Relaxed crystal structures

Pt2RhSi (P4/mmm), no spin, relaxed in r2SCAN:
{"group": "P4/mmm", "cell": {"a": 3.809, "c": 3.88}, "sites": [["Pt", "2e", 0, 0.5, 0.5], ["Rh", "1a", 0, 0, 0], ["Si", "1c", 0.5, 0.5, 0]]}

ZnPt3O4 (Cmmm), no spin, relaxed in r2SCAN:
{"group": "Cmmm", "cell": {"a": 6.231, "b": 6.143, "c": 5.284}, "sites": [["Zn", "2a", 0, 0, 0], ["Pt", "2b", 0.5, 0, 0], ["Pt", "4f", 0.25, 0.25, 0.5], ["O", "8o", 0.2504, 0, 0.246]]}

HgPt3O4 (Cmmm), relaxed in r2SCAN:
{"group": "Cmmm", "cell": {"a": 6.936, "b": 6.083, "c": 5.289}, "sites": [["Hg", "2a", 0, 0, 0], ["Pt", "2b", 0.5, 0, 0], ["Pt", "4f", 0.25, 0.25, 0.5], ["O", "8o", 0.281, 0, 0.2504]]}

Rh2Pt4GeSi (Cm), no spin, relaxed in r2SCAN:
{"group": "Cm", "cell": {"a": 7.795, "b": 7.612, "c": 5.45, "beta": 133.95}, "sites": [["Pt", "4b", 0, 0.239, 0.5], ["Pt", "2a", 0.2024, 0, 0.0421], ["Pt", "2a", 0.7961, 0, 0.9745], ["Rh", "4b", -0.0079, 0.316, -0.0113], ["Si", "2a", 0.2241, 0, 0.5022], ["Ge", "2a", 0.7608, 0, 0.4933]]}

Pt3B (Imma), relaxed in r2SCAN:
{"group": "Imma", "cell": {"a": 5.494, "b": 7.567, "c": 5.276}, "sites": [["Pt", "4e", 0, 0.25, 0.1994], ["Pt", "8g", 0.25, 0.5665, 0.25], ["B", "4e", 0, 0.25, 0.5823]]}

RhPdPtSi (C2/m), no spin, relaxed in r2SCAN:
{"group": "C2/m", "cell": {"a": 7.704, "b": 7.558, "c": 5.432, "beta": 134.29}, "sites": [["Pd", "4h", 0, 0.2395, 0.5], ["Pt", "4i", 0.1946, 0, 1.0233], ["Rh", "4g", 0, 0.3203, 0], ["Si", "4i", 0.2394, 0, 0.5041]]}

Rh2Pt4GeSi (Cm), relaxed in r2SCAN:
{"group": "Cm", "cell": {"a": 7.794, "b": 7.613, "c": 5.45, "beta": 133.95}, "sites": [["Pt", "4b", 0, 0.239, 0.5], ["Pt", "2a", 0.2024, 0, 0.042], ["Pt", "2a", 0.7961, 0, 0.9745], ["Rh", "4b", -0.0079, 0.316, -0.0113], ["Si", "2a", 0.2242, 0, 0.5021], ["Ge", "2a", 0.7607, 0, 0.4932]]}

Pt2IrSi (C2/m), no spin, relaxed in r2SCAN:
{"group": "C2/m", "cell": {"a": 7.804, "b": 7.616, "c": 5.406, "beta": 133.99}, "sites": [["Pt", "4h", 0, 0.2334, 0.5], ["Pt", "4i", 0.2041, 0, 1.0465], ["Ir", "4g", 0, 0.3178, 0], ["Si", "4i", 0.2273, 0, 0.5075]]}

Pt2CoSi (Fmmm), relaxed in r2SCAN:
{"group": "Fmmm", "cell": {"a": 7.335, "b": 7.502, "c": 7.8}, "sites": [["Pt", "8f", 0.25, 0.25, 0.25], ["Pt", "8g", 0.1895, 0, 0], ["Co", "8h", 0, 0.3163, 0], ["Si", "8i", 0, 0, 0.2581]]}
